Relaxed structures from a DFT study of an O vacancy near the interface of amorphous SiO2 on amorphous InGaZnO4 (model 2)

They can include metastable forms and reference structures, such as a clean host or a free molecule. Learned potentials proposed many of the starting structures, and made any amorphous part.

A periodic cell (Ga20In20O149Si35Zn20, charge +1, net moment 1 μB), relaxed in HSE06:
244
Lattice="11 0 0 0 11 0 0 0 26.7144" pbc="T T T"
Zn 8.908 1.129 0.14
O 6.906 1.332 0.058
O 1.266 6.906 0.119
O 3.576 9.037 0.197
In 10.979 9.11 0.245
Zn 10.677 3.322 0.508
O 7.201 3.819 0.543
Zn 5.774 0.03 0.766
O 6.702 6.817 0.778
O 6.767 9.405 0.875
O 9.607 10.559 0.956
Ga 2.553 10.481 1.08
Zn 0.165 5.957 1.546
Zn 2.72 7.648 1.504
Zn 2.354 2.517 1.632
O 9.434 2.376 1.688
O 3.968 6.221 1.704
O 4.214 0.073 1.769
O 1.461 9.159 1.836
O 0.913 4.007 1.899
O 9.201 5.493 1.882
O 1.56 0.82 2.041
O 10.068 8.137 2.023
In 8.375 9.451 2.346
Zn 10.479 0.806 2.416
In 5.683 6.836 2.626
In 8.024 3.563 2.671
O 3.531 3.295 2.835
O 1.393 6.681 2.961
In 2.942 5.226 3.216
O 6.659 2.206 3.435
O 7.468 7.823 3.431
Ga 0.384 8.2 3.411
Ga 4.702 10.262 3.405
Ga 8.721 6.344 3.52
O 4.128 8.524 3.456
O 7.004 5.27 3.573
O 9.003 10.99 3.567
O 6.506 10.374 3.678
Zn 4.786 2.382 3.903
In 0.293 3.514 3.865
Zn 1.876 0.415 4.001
O 0.309 1.514 4.25
O 9.412 4.153 4.327
O 3.79 0.509 4.423
O 4.553 6.14 4.411
Ga 7.367 0.864 4.484
O 10.08 7.131 4.526
O 0.956 9.535 4.663
O 1.804 4.505 4.931
Zn 7.009 8.854 5.135
Zn 10.033 0.175 5.217
Ga 5.95 5.109 5.204
Ga 4.102 7.795 5.21
O 4.748 3.625 5.5
O 8.662 1.497 5.682
O 5.183 9.163 5.904
Ga 2.982 3.667 6.1
O 8.459 9.687 6.095
O 6.201 1.017 6.206
O 6.522 6.756 6.195
In 0.106 6.396 6.281
In 9.135 3.381 6.405
O 7.165 4.272 6.354
In 4.269 0.23 6.498
O 2.628 1.878 6.476
Ga 1.055 9.626 6.547
O 0.084 0.153 6.867
O 3.637 7.1 6.862
Zn 6.214 2.774 7.224
O 9.5 5.381 7.18
O 2.721 9.906 7.195
Zn 7.889 0.517 7.34
Ga 7.692 5.874 7.339
Ga 1.009 1.64 7.395
O 0.012 3.174 7.368
Zn 5.454 7.837 7.476
O 10.918 8.434 7.494
Ga 9.055 8.92 7.625
O 2.965 4.313 7.8
O 8.098 2.384 8.128
Ga 2.947 6.132 8.283
O 1.046 6.16 8.346
O 8.212 7.472 8.339
O 4.448 0.655 8.578
Zn 3.358 2.65 8.818
Zn 0.093 4.512 8.825
O 8.364 10.21 8.787
O 5.418 3.136 8.945
O 5.397 8.8 9.047
O 1.691 1.565 9.098
O 7.177 5.317 9.06
In 3.542 9.801 9.157
Ga 0.658 7.902 9.312
O 2.568 7.876 9.55
O 4.22 5.94 9.68
Ga 8.588 2.77 9.835
Ga 8.695 6.243 9.818
Ga 5.618 4.726 9.88
O 0.472 9.672 10.062
Zn 9.775 10.635 10.095
O 9.952 1.574 10.174
O 9.469 4.455 10.178
O 10.267 7.196 10.258
In 6.973 8.993 10.336
In 5.27 1.424 10.385
Ga 0.683 2.024 10.532
O 3.735 2.784 10.796
O 1.012 3.861 10.807
O 3.455 10.653 11.049
O 7.327 2.203 11.092
Ga 3.698 7.154 11.098
O 7.84 7.174 11.178
O 6.057 10.706 11.279
O 8.658 9.78 11.543
Ga 2.709 3.968 11.646
O 5.893 4.814 11.707
In 1.557 10.166 11.754
Zn 10.536 4.71 11.949
O 5.294 7.944 11.851
O 0.917 1.161 12.114
O 3.012 5.73 12.181
In 9.615 7.995 12.266
O 2.701 8.315 12.264
In 7.558 0.443 12.464
Zn 6.879 3.449 12.648
In 4.366 9.707 12.731
O 10.768 6.362 12.824
In 6.653 6.463 12.763
Zn 1.447 7.114 13.161
O 0.292 9.099 13.291
O 2.54 3.493 13.411
O 6.161 1.895 13.487
O 8.044 4.758 13.549
O 10.307 3.495 13.609
O 8.137 7.593 13.836
O 2.421 10.522 13.796
O 8.941 0.703 13.852
In 0.923 2.156 13.9
O 5.59 10.531 14.142
In 3.441 5.128 14.244
O 5.248 6.261 14.397
Si 1.118 9.89 14.482
Si 9.138 4.114 14.584
Si 5.589 1.034 14.743
O 0.142 0.097 14.989
O 2.16 6.552 15.049
Si 9.503 10.978 15.143
O 4.134 1.575 15.211
O 8.984 9.477 15.341
O 8.294 3.023 15.431
Si 8.148 8.111 15.367
O 4.013 8.269 15.626
O 1.626 2.497 15.729
Si 5.279 7.265 15.706
O 9.825 5.026 15.757
O 6.581 8.174 15.797
O 1.424 8.95 15.75
O 6.571 1.162 16.035
Si 2.506 7.8 16.043
Si 3.148 2.437 16.135
O 3.845 4.013 16.145
O 9.155 0.77 16.495
Si 7.964 1.851 16.483
O 8.819 7.226 16.519
O 5.073 6.238 16.94
Si 9.376 5.836 17.09
Si 4.645 4.758 17.406
O 2.522 7.512 17.615
O 3.164 1.937 17.657
O 5.921 3.898 17.788
O 8.238 5.054 17.927
O 7.954 2.407 17.993
O 10.535 6.181 18.163
O 0.769 0.754 18.458
Si 7.379 3.818 18.489
O 3.665 4.822 18.659
Si 2.048 1.743 18.799
Si 2.572 7.905 19.181
O 1.431 3.158 19.271
O 9.919 9.741 19.327
O 2.974 9.443 19.439
Si 10.89 0.031 19.624
Si 10.861 6.526 19.716
O 1.141 7.498 19.781
O 2.943 1.057 19.967
O 3.661 7.043 19.986
O 7.303 3.82 20.092
Si 3.801 5.455 20.149
O 9.926 1.095 20.398
O 0.125 5.116 20.486
O 9.723 7.396 20.489
Si 2.606 10.585 20.533
Si 1.272 3.981 20.65
Si 9.342 8.958 20.667
O 1.01 10.529 20.699
O 5.24 5.245 20.776
O 2.649 4.752 21.025
O 7.76 8.999 21.068
Si 6.48 4.415 21.346
Si 9.422 0.556 21.846
O 1.001 2.87 21.793
O 9.874 9.953 21.899
O 7.81 0.473 22.021
O 3.306 10.415 21.951
O 5.874 3.216 22.243
O 7.404 5.433 22.165
Si 7.325 9.936 22.345
O 5.741 9.777 22.465
O 10.057 1.517 22.971
Si 4.455 10.534 23.052
Si 0.486 2.252 23.176
O 4.907 1.04 23.41
O 9.621 4.907 23.416
O 8.871 7.32 23.43
Si 8.266 5.809 23.464
Si 5.31 2.584 23.593
O 7.95 9.645 23.835
O 1.404 1.172 23.985
O 3.938 3.297 24.15
O 0.512 3.452 24.25
O 0.907 5.992 24.404
O 3.901 9.834 24.396
Si 10.774 4.845 24.514
Si 8.94 8.538 24.489
O 6.446 2.806 24.739
O 7.45 5.552 24.804
O 3.131 7.315 24.963
O 10.375 8.978 25.016
Si 4.004 8.601 25.424
Si 2.03 6.281 25.533
O 5.585 8.217 25.472
Si 1.198 1.176 25.602
Si 3.444 3.43 25.675
O 2.754 4.858 25.933
O 8.215 8.011 25.894
O 10.753 1.699 26.11
O 10.175 4.833 26.05
O 2.352 2.28 26.211
O 1.536 10.73 26.228
Si 6.319 2.812 26.355
O 4.721 3.066 26.64
Si 6.744 8.141 26.566
In 8.212 5.556 26.671

A periodic cell (Ga20In20O149Si35Zn20), relaxed in HSE06:
244
Lattice="11 0 0 0 11 0 0 0 26.7144" pbc="T T T"
O 6.894 1.317 0.033
Zn 8.9 1.131 0.129
O 1.252 6.891 0.103
O 3.56 9.024 0.185
In 10.961 9.108 0.234
Zn 10.689 3.304 0.498
O 7.192 3.802 0.527
Zn 5.77 0.036 0.793
O 6.685 6.809 0.766
O 6.755 9.404 0.852
O 9.594 10.563 0.942
Ga 2.544 10.47 1.07
Zn 0.149 5.937 1.54
Zn 2.677 7.647 1.521
Zn 2.38 2.495 1.645
O 9.429 2.366 1.665
O 3.944 6.234 1.683
O 4.205 0.042 1.775
O 1.437 9.161 1.822
O 0.922 3.98 1.883
O 9.185 5.477 1.859
O 1.563 0.816 2.02
O 10.041 8.13 1.965
In 8.355 9.449 2.33
Zn 10.46 0.789 2.416
In 5.64 6.85 2.623
O 3.652 3.315 2.704
In 8.026 3.546 2.674
O 1.363 6.661 2.942
In 2.948 5.196 3.182
O 6.671 2.179 3.423
O 7.402 7.839 3.388
Ga 0.321 8.166 3.415
Ga 4.684 10.235 3.427
Ga 8.659 6.377 3.459
O 4.08 8.507 3.478
O 7.001 5.268 3.553
O 8.988 10.965 3.563
O 6.489 10.365 3.675
In 0.288 3.459 3.849
Zn 4.791 2.371 3.873
Zn 1.85 0.343 3.992
O 0.291 1.458 4.22
O 9.409 4.074 4.304
O 3.771 0.503 4.416
O 4.549 6.127 4.413
Ga 7.361 0.84 4.491
O 9.976 7.165 4.452
O 0.905 9.528 4.652
O 1.887 4.346 4.821
Zn 10.03 0.117 5.223
Ga 5.964 5.11 5.201
Ga 4.069 7.768 5.245
Zn 7.018 8.815 5.153
O 4.78 3.597 5.477
O 8.663 1.456 5.688
O 5.181 9.139 5.895
Ga 3.017 3.613 6.082
In 0.273 6.407 6.114
O 8.469 9.659 6.113
O 6.199 0.998 6.214
O 6.575 6.754 6.178
O 7.179 4.266 6.349
In 9.141 3.359 6.373
In 4.266 0.214 6.497
O 2.65 1.838 6.5
Ga 1.061 9.571 6.559
O 0.11 0.127 6.858
O 3.718 7.054 6.922
Zn 6.226 2.767 7.227
O 9.555 5.362 7.169
O 2.738 9.874 7.186
Zn 7.897 0.499 7.347
O 0.017 3.137 7.319
Ga 7.747 5.861 7.331
Ga 1.019 1.612 7.406
Zn 5.498 7.822 7.49
O 10.938 8.466 7.6
Ga 9.095 8.904 7.646
O 2.98 4.28 7.767
O 8.106 2.377 8.126
Ga 2.95 6.075 8.297
O 8.221 7.463 8.341
O 4.445 0.662 8.585
Zn 10.963 4.615 8.624
O 1.121 6.15 8.609
Zn 3.353 2.647 8.827
O 8.383 10.204 8.802
O 5.428 3.135 8.948
O 5.442 8.835 9.034
O 1.683 1.574 9.119
O 7.178 5.322 9.059
In 3.568 9.809 9.168
Ga 0.683 7.892 9.369
O 2.611 7.963 9.637
O 4.21 5.932 9.703
Ga 8.599 2.793 9.826
Ga 8.684 6.265 9.834
Ga 5.619 4.729 9.882
O 0.483 9.675 10.128
Zn 9.807 10.642 10.095
O 9.947 1.586 10.192
O 9.481 4.478 10.158
O 10.232 7.247 10.3
In 7.004 9.027 10.327
In 5.264 1.424 10.397
Ga 0.676 2.051 10.551
O 3.755 2.808 10.804
O 1.028 3.835 10.935
O 7.34 2.234 11.096
Ga 3.683 7.179 11.11
O 3.49 10.684 11.075
O 7.825 7.202 11.19
O 6.086 10.726 11.296
O 8.677 9.808 11.56
Ga 2.731 3.976 11.679
O 5.895 4.829 11.716
In 1.589 10.184 11.783
Zn 10.572 4.755 11.923
O 5.288 7.955 11.859
O 0.908 1.161 12.13
O 3.011 5.75 12.206
In 9.62 8.02 12.275
O 2.719 8.339 12.335
In 7.609 0.489 12.439
Zn 6.877 3.466 12.654
In 4.393 9.722 12.741
In 6.645 6.487 12.763
O 10.763 6.381 12.856
Zn 1.435 7.15 13.19
O 0.298 9.11 13.336
O 6.18 1.896 13.492
O 2.611 3.491 13.453
O 10.314 3.517 13.617
O 8.037 4.775 13.566
O 8.13 7.616 13.85
O 2.421 10.56 13.83
O 8.943 0.73 13.881
In 0.942 2.192 13.887
O 5.578 10.534 14.183
In 3.452 5.168 14.25
O 5.26 6.288 14.422
Si 1.125 9.915 14.511
Si 9.144 4.131 14.583
Si 5.599 1.044 14.749
O 0.143 0.113 15.025
O 2.164 6.572 15.079
O 4.15 1.603 15.219
Si 9.509 10.998 15.163
O 8.303 3.044 15.444
Si 8.152 8.132 15.378
O 8.98 9.5 15.362
O 1.623 2.51 15.734
Si 5.289 7.284 15.734
O 4.023 8.286 15.671
O 9.829 5.041 15.763
O 6.592 8.19 15.835
O 1.441 8.98 15.786
O 6.575 1.183 16.047
Si 3.149 2.459 16.127
Si 2.512 7.819 16.066
O 3.842 4.036 16.159
O 9.156 0.785 16.518
Si 7.97 1.869 16.488
O 8.836 7.249 16.527
O 5.085 6.252 16.967
Si 9.377 5.851 17.089
Si 4.64 4.772 17.417
O 2.517 7.511 17.639
O 3.162 1.95 17.651
O 5.911 3.908 17.81
O 8.227 5.079 17.925
O 7.958 2.429 18
O 10.536 6.181 18.17
O 0.762 0.76 18.45
Si 7.378 3.837 18.489
O 3.654 4.837 18.667
Si 2.042 1.751 18.785
Si 2.564 7.908 19.2
O 1.421 3.165 19.26
O 9.916 9.739 19.317
O 2.964 9.447 19.45
Si 10.88 0.036 19.611
Si 10.855 6.527 19.721
O 1.131 7.503 19.8
O 2.933 1.064 19.958
O 3.647 7.048 20.016
O 7.311 3.84 20.094
Si 3.789 5.457 20.16
O 9.905 1.094 20.381
O 0.117 5.116 20.491
O 9.71 7.396 20.485
Si 2.592 10.598 20.532
Si 1.262 3.976 20.645
Si 9.332 8.959 20.656
O 0.995 10.544 20.695
O 5.23 5.242 20.781
O 2.639 4.744 21.03
O 7.748 9.001 21.047
Si 6.476 4.418 21.345
Si 9.404 0.556 21.831
O 0.987 2.853 21.773
O 9.859 9.954 21.886
O 7.792 0.471 22.002
O 3.288 10.427 21.951
O 5.875 3.205 22.227
O 7.389 5.44 22.166
Si 7.308 9.933 22.327
O 5.723 9.772 22.439
O 10.037 1.519 22.954
Si 4.445 10.53 23.047
Si 0.473 2.242 23.162
O 4.909 1.033 23.399
O 9.613 4.907 23.403
O 8.861 7.322 23.418
Si 8.26 5.811 23.461
Si 5.31 2.578 23.581
O 7.931 9.642 23.814
O 1.389 1.158 23.962
O 3.935 3.292 24.124
O 0.507 3.45 24.223
O 0.898 5.984 24.389
O 3.896 9.825 24.386
Si 10.765 4.838 24.504
Si 8.923 8.54 24.479
O 6.45 2.801 24.719
O 7.445 5.55 24.798
O 3.117 7.309 24.942
O 10.356 8.989 24.998
Si 3.991 8.589 25.418
Si 2.02 6.273 25.522
O 5.571 8.201 25.457
Si 1.192 1.164 25.584
Si 3.435 3.418 25.652
O 2.751 4.849 25.906
O 8.197 8.009 25.876
O 10.165 4.814 26.034
O 10.746 1.693 26.078
O 2.346 2.268 26.177
O 1.532 10.72 26.207
Si 6.314 2.799 26.337
O 4.716 3.049 26.603
Si 6.728 8.133 26.556
In 8.197 5.542 26.67

A periodic cell (Ga40In40O299Si70Zn40, charge +2), relaxed in HSE06:
489
Lattice="11 11 0 -11 11 0 0 0 26.7144" pbc="T T T"
In -2.712 16.627 0.041
O 1.387 6.983 0.14
O -4.039 12.311 0.148
O 6.96 12.309 0.075
In 0.012 19.998 0.141
O -7.396 9.062 0.162
In 0.143 9.093 0.201
O 3.572 9.137 0.172
Zn 8.963 12.072 0.214
Zn -2.012 12.11 0.252
Zn -0.387 3.387 0.542
O -3.738 14.798 0.539
O 7.197 14.786 0.502
O -4.35 6.816 0.718
Zn -0.347 14.457 0.706
O 6.645 6.817 0.771
O 6.874 9.398 0.916
Zn 5.868 10.998 0.853
O -4.105 9.37 0.985
O -1.327 10.475 1.012
O 9.757 10.542 0.996
Zn -5.096 11.011 0.977
Ga -8.402 10.531 1.108
Ga 2.616 10.566 1.185
Zn -0.062 6.08 1.264
Zn 2.729 18.578 1.257
Zn 2.94 7.8 1.532
O -1.18 18.892 1.471
Zn 2.271 2.665 1.599
O 3.838 6.149 1.747
O 4.007 17.252 1.732
O -1.521 2.398 1.762
O -0.668 7.859 1.823
O 4.288 11.145 1.799
Zn 2.36 13.577 1.751
O 1.507 20.206 1.826
O 0.827 4.344 1.917
O -1.98 5.423 1.883
O 1.555 9.163 1.924
O -6.727 11.001 1.861
O -1.528 13.252 1.861
O -1.946 16.314 2.029
O -9.354 11.918 2.079
O 0.948 15.001 2.084
O 1.665 11.849 2.201
In -2.355 9.131 2.304
Zn -0.24 17.486 2.34
Zn -0.427 0.739 2.417
In 8.528 9.277 2.351
Zn -0.325 11.629 2.457
In -3.077 3.524 2.612
In -5.233 6.65 2.619
In 5.63 6.821 2.633
In -3.075 14.443 2.642
O 1.539 17.84 2.937
O 3.555 14.368 2.953
O 3.111 3.355 3.118
O 4.238 8.529 3.154
In 2.883 16.272 3.227
In 2.792 5.379 3.355
O -3.435 7.689 3.436
Ga 4.737 10.265 3.433
O 6.669 13.119 3.429
O -4.559 13.184 3.423
O 7.479 7.698 3.482
Ga 0.511 8.53 3.532
O -4.137 5.152 3.619
O -0.907 9.915 3.611
Ga -6.36 10.256 3.55
O 9.056 10.887 3.562
O -4.198 16.137 3.631
Ga 1.665 19.595 3.637
Ga -2.232 6.133 3.656
O -7.413 8.763 3.705
O 6.537 10.296 3.718
Ga -2.51 17.067 3.728
In 0.152 3.645 3.778
O -4.495 10.353 3.789
Zn -6.388 13.529 3.928
In 0.154 14.479 3.92
Zn 4.823 13.392 3.986
O 1.912 7.209 4.094
Zn -9.04 11.823 4.125
O 0.241 1.703 4.205
O -1.717 4.287 4.319
Zn 1.937 11.605 4.285
O 0.188 12.48 4.299
O 4.478 6.207 4.412
O 3.907 11.576 4.448
Ga 7.442 11.761 4.43
O -1.785 15.003 4.356
O 4.492 17.287 4.429
O -0.917 17.689 4.384
O -0.757 7.018 4.47
O -7.106 11.663 4.498
O -10.001 10.057 4.599
Ga -4.079 11.945 4.686
O 1.468 9.652 4.854
Ga 3.557 7.824 4.95
Zn -4.054 8.727 5.145
Zn 6.841 8.75 5.104
O 1.596 15.634 5.06
O 1.475 4.653 5.158
Zn -1.072 11.045 5.19
Zn 10.159 11.204 5.152
Ga -5.223 16.147 5.28
Ga 5.816 16.17 5.277
Ga -7.254 7.764 5.446
O -2.477 12.354 5.472
O 1.794 18.809 5.518
O 8.686 12.45 5.644
O -6.459 14.702 5.557
O 4.628 14.681 5.558
O 4.846 9.101 5.68
O -5.949 9.117 5.896
O -4.349 6.809 6.117
O 8.251 9.61 6.111
O -2.631 9.662 6.114
Ga 2.846 14.659 6.119
In 0.229 17.38 6.093
Ga 2.774 3.67 6.168
In 0.198 6.254 6.155
O 6.464 6.743 6.219
O 6.189 11.996 6.232
O 2.416 12.839 6.27
In -2.009 14.291 6.347
In -1.941 3.325 6.42
O -3.919 4.274 6.378
O -4.917 12.044 6.369
O -8.564 12.847 6.374
O -3.954 15.249 6.388
Ga 1.102 20.51 6.447
In 4.285 11.15 6.504
In -6.849 11.216 6.572
Ga 1.092 9.705 6.651
O 3.418 7.053 6.771
O -10.97 11.027 6.899
O -0.058 11.121 6.908
O -1.483 5.332 7.05
O 3.952 17.787 7.039
O -1.507 16.373 7.066
Zn 6.167 13.742 7.239
Ga -3.267 5.858 7.295
Zn 5.175 7.846 7.268
O -8.31 9.887 7.285
Zn -3.133 11.414 7.339
Zn 7.856 11.435 7.284
O -0.129 14.121 7.264
Ga -3.323 16.877 7.332
Ga 0.896 1.536 7.431
O -0.079 3.088 7.412
O -0.044 8.388 7.403
O 2.704 10.004 7.381
Ga 0.903 12.625 7.367
Zn -4.837 13.797 7.359
O -0.149 19.374 7.41
Zn -5.443 7.825 7.462
Ga -1.902 8.88 7.585
Ga -1.977 19.871 7.566
O 2.864 4.251 7.889
O 2.848 15.18 7.865
O -2.93 13.288 8.084
O 8.061 13.324 8.119
O 1.041 17.134 8.123
O 0.983 6.112 8.157
Ga 2.912 6.118 8.277
O -2.708 7.422 8.304
Ga 2.951 17.017 8.349
O -2.797 18.435 8.361
O -6.618 11.652 8.632
O 4.439 11.703 8.584
Zn -0.113 15.592 8.562
Zn 0.073 4.472 8.797
O -2.613 10.137 8.786
O 8.359 10.156 8.769
O 5.387 8.781 8.888
Zn -7.69 13.606 8.893
Zn 3.343 13.57 8.873
O -3.834 5.351 9.03
O -5.556 8.796 9.036
O 1.626 12.564 9.049
O -5.629 14.12 9.048
O 5.43 14.146 8.974
O -9.343 12.516 9.097
O -3.795 16.236 9.051
Ga 0.637 7.861 9.249
In -7.445 9.714 9.193
In 3.588 9.795 9.222
Ga 0.631 18.861 9.209
O 2.525 7.765 9.521
O 2.534 18.77 9.534
O 4.226 5.918 9.655
Ga -2.407 2.712 9.814
Ga -2.303 6.218 9.807
Ga -2.412 13.728 9.799
O 4.152 16.814 9.796
Ga -2.298 17.202 9.807
Ga -5.366 15.738 9.9
Ga 5.648 15.723 9.891
O 0.466 9.617 10.025
O 0.463 20.606 10.034
O -1.549 4.414 10.147
Zn -1.208 10.609 10.076
Zn 9.777 10.587 10.055
O -1.053 12.541 10.143
O -1.499 15.402 10.096
O -1.047 1.524 10.157
O -0.695 7.111 10.239
In 6.985 8.953 10.197
O -0.69 18.093 10.213
In -4.004 8.986 10.343
In -5.772 12.38 10.45
In 5.348 12.441 10.371
Ga 0.672 1.986 10.544
Ga 0.672 13.02 10.527
O 0.991 3.83 10.805
O 3.732 13.679 10.833
O -7.349 13.67 10.865
O 1.047 14.803 10.913
Ga 3.669 7.098 11.086
O -7.541 10.572 11.071
O 3.425 10.602 11.082
O -3.66 13.187 11.08
O 7.352 13.159 11.098
O -3.164 18.146 11.147
Ga 3.667 18.079 11.149
O -3.149 7.16 11.17
O 6.06 10.649 11.189
O -4.928 10.677 11.292
O 8.658 9.73 11.504
O -2.316 9.758 11.541
Ga 2.676 3.922 11.672
In -9.464 10.111 11.734
In 1.519 10.115 11.747
Ga 2.75 14.897 11.69
O -5.109 15.795 11.723
O 5.944 15.777 11.713
O 5.265 7.907 11.806
Zn -0.489 4.67 11.943
O -5.73 7.894 11.869
Zn -0.418 15.687 11.914
O 0.914 1.115 12.117
O 0.881 12.104 12.097
O 3.009 5.68 12.177
O 2.669 8.259 12.243
In -1.391 18.966 12.23
In -1.385 7.961 12.264
O 2.994 16.669 12.251
O 2.668 19.256 12.269
In 7.526 11.344 12.452
In -3.419 11.433 12.451
In 4.34 9.646 12.733
Zn -4.1 14.429 12.652
Zn 6.919 14.405 12.662
In -4.35 17.46 12.748
O -0.253 6.319 12.824
In -4.343 6.435 12.767
In -6.663 9.642 12.778
O -0.268 17.333 12.817
Zn 1.43 7.064 13.162
Zn 1.423 18.046 13.173
O 0.28 9.056 13.294
O 0.274 20.071 13.273
O 2.515 3.472 13.44
O -2.931 4.736 13.549
O -4.845 12.866 13.466
O 6.149 12.862 13.468
O 2.61 14.404 13.456
O -2.944 15.737 13.548
O -0.688 3.454 13.614
O -0.677 14.471 13.604
O -2.873 7.579 13.832
O -8.583 10.472 13.789
O 2.415 10.466 13.791
O 8.909 11.654 13.837
O -2.873 18.586 13.817
In 0.92 2.108 13.912
O -2.063 11.673 13.863
In 0.935 13.123 13.878
O 5.609 10.499 14.091
In 3.451 5.1 14.247
O -5.432 10.507 14.154
In 3.444 16.079 14.282
O -5.744 6.217 14.403
O 5.251 6.244 14.386
Si 1.109 9.849 14.484
Si 1.104 20.85 14.465
Si -1.848 4.086 14.591
Si -1.843 15.092 14.579
Si -5.414 12.015 14.736
Si 5.593 11.996 14.726
O 2.163 6.523 15.038
O -10.865 11.069 14.962
O 0.136 11.055 14.99
Si 9.494 10.948 15.127
O 2.141 17.503 15.056
Si -1.502 10.947 15.153
O 4.144 12.512 15.237
O -6.863 12.57 15.212
O 8.99 9.446 15.346
O -2.711 3.003 15.43
Si -2.865 8.084 15.369
O -2.026 9.447 15.357
O -2.692 14.001 15.426
Si -2.85 19.083 15.357
O -7.003 8.228 15.597
O 4.013 8.246 15.608
O 1.623 2.451 15.744
Si -5.73 7.23 15.703
Si 5.282 7.243 15.699
O 1.623 13.427 15.725
O 1.403 19.908 15.732
O -1.158 4.992 15.767
O -4.433 8.148 15.796
O 6.584 8.152 15.791
O 1.416 8.91 15.753
O -1.156 15.996 15.759
Si 2.509 7.769 16.034
O 6.587 12.113 16.01
O -4.425 12.152 16.021
Si 2.49 18.762 16.03
Si -7.853 13.421 16.142
Si 3.144 13.389 16.136
O 3.835 4.003 16.153
O 3.839 14.97 16.159
O -2.204 7.18 16.51
O -1.848 11.746 16.5
O 9.169 11.752 16.477
Si -3.032 12.835 16.48
Si 7.966 12.819 16.473
O -2.177 18.191 16.499
O -5.949 6.211 16.94
O 5.074 6.219 16.933
Si -1.621 5.806 17.094
Si -1.616 16.809 17.088
Si 4.647 4.741 17.412
Si 4.641 15.726 17.413
O 2.54 7.473 17.603
O 2.514 18.484 17.601
O -7.825 12.949 17.672
O 3.152 12.934 17.673
O -5.077 14.879 17.784
O 5.93 14.875 17.77
O -2.743 5.008 17.936
O -2.762 16.032 17.917
O -3.049 13.389 17.993
O 7.943 13.364 17.988
O -0.468 6.181 18.164
O -0.469 17.156 18.175
Si -3.621 3.779 18.485
O -10.22 11.769 18.466
O 0.747 11.78 18.454
Si -3.621 14.801 18.491
O 3.687 4.812 18.68
O 3.68 15.795 18.679
Si 2.035 12.749 18.815
Si -8.941 12.752 18.816
Si 2.59 7.891 19.164
Si 2.565 18.9 19.161
O 1.445 3.16 19.309
O -1.126 9.769 19.322
O 1.435 14.159 19.319
O -1.075 20.762 19.321
O -8.031 9.441 19.389
O 2.986 9.434 19.398
Si -0.13 11.042 19.611
Si 10.905 11.039 19.631
Si -0.132 6.535 19.714
Si -0.139 17.524 19.725
O 1.157 7.495 19.764
O 1.135 18.505 19.768
O 3.682 7.044 19.981
O 2.926 12.04 19.973
O -8.044 12.051 19.972
O 3.654 18.045 19.97
O -3.718 3.784 20.087
O -3.697 14.821 20.095
Si 3.824 5.458 20.166
Si 3.817 16.463 20.155
O -1.037 1.112 20.421
O -1.055 12.115 20.419
O 0.133 5.13 20.494
O -1.26 7.417 20.487
Si -8.381 10.568 20.507
Si 2.588 10.557 20.503
O 0.148 16.128 20.516
O -1.28 18.408 20.478
O 0.994 10.483 20.648
Si 1.282 4.001 20.676
Si -1.655 8.975 20.675
O -9.975 10.515 20.693
Si 1.291 14.989 20.697
Si -1.658 19.973 20.656
O -5.743 16.249 20.808
O 5.274 16.297 20.762
O 2.661 4.773 21.043
O 7.755 9.033 21.024
O 2.68 15.757 21.049
O -3.228 9.004 21.101
Si 6.495 15.441 21.335
Si -4.498 15.412 21.367
O 1.003 2.92 21.846
O -1.109 9.964 21.904
O 9.875 9.957 21.895
O -7.657 10.364 21.905
O 3.253 10.364 21.934
Si -1.555 11.569 21.866
Si 9.442 11.565 21.861
O 1.034 13.889 21.858
O -3.168 11.486 22.04
O 7.827 11.501 22.006
O -3.521 5.439 22.11
O -3.57 16.398 22.209
Si 7.306 9.967 22.299
O -5.098 14.211 22.263
O 5.856 14.293 22.268
O 5.716 9.838 22.385
Si -3.647 9.951 22.378
O -5.227 9.777 22.503
O -0.923 1.521 22.996
Si -6.538 10.534 23.027
Si 4.427 10.568 22.995
O -0.915 12.518 22.996
Si 0.485 2.291 23.221
Si 0.505 13.261 23.236
O 4.828 12.097 23.292
O -1.328 4.978 23.445
Si -2.712 5.837 23.436
O -2.135 7.355 23.431
O -6.118 12.052 23.355
O -2.147 18.314 23.408
O -1.339 15.912 23.459
Si -2.709 16.79 23.511
Si -5.664 13.565 23.603
Si 5.269 13.609 23.581
O 7.891 9.639 23.786
O -3.007 9.682 23.868
O -9.575 12.239 24.039
O 1.39 12.179 24.089
O -7.011 14.304 24.187
O 3.921 14.322 24.19
O 0.487 3.489 24.308
O 0.523 14.445 24.322
O -7.121 9.867 24.369
O 3.917 9.902 24.373
O 0.959 16.973 24.365
Si -2.095 19.554 24.442
Si -0.185 4.916 24.547
O 0.979 6.026 24.451
Si -2.03 8.556 24.507
Si -0.198 15.853 24.573
O -3.566 5.535 24.744
O 6.42 13.73 24.727
O -4.531 13.713 24.764
O -3.491 16.521 24.871
O 3.286 18.303 24.875
O -0.676 20.071 24.928
O 3.198 7.376 24.952
O -0.582 8.973 25.013
Si -6.948 8.642 25.39
Si 4.034 8.687 25.412
Si 2.097 17.348 25.449
O 5.606 8.321 25.503
O -5.339 8.374 25.472
Si 2.129 6.332 25.555
Si 1.228 1.234 25.655
Si 1.19 12.256 25.707
Si -7.484 14.47 25.71
Si 3.448 14.477 25.722
O -2.812 19.002 25.834
O 2.86 4.916 25.943
O -2.751 8.006 25.911
O 2.794 15.928 25.959
O -0.8 4.959 26.098
O -0.794 15.857 26.102
O -0.211 1.764 26.182
O 2.368 2.378 26.265
O -9.405 10.796 26.261
O -0.236 12.779 26.258
O 2.352 13.348 26.294
Si 6.317 13.752 26.339
O 1.531 10.806 26.357
Si -4.626 13.774 26.379
In -2.872 5.55 26.628
Si -4.221 8.189 26.588
Si 6.77 8.159 26.584
O 1.357 18.134 26.647
O -6.226 14.069 26.687
O 4.737 14.065 26.658
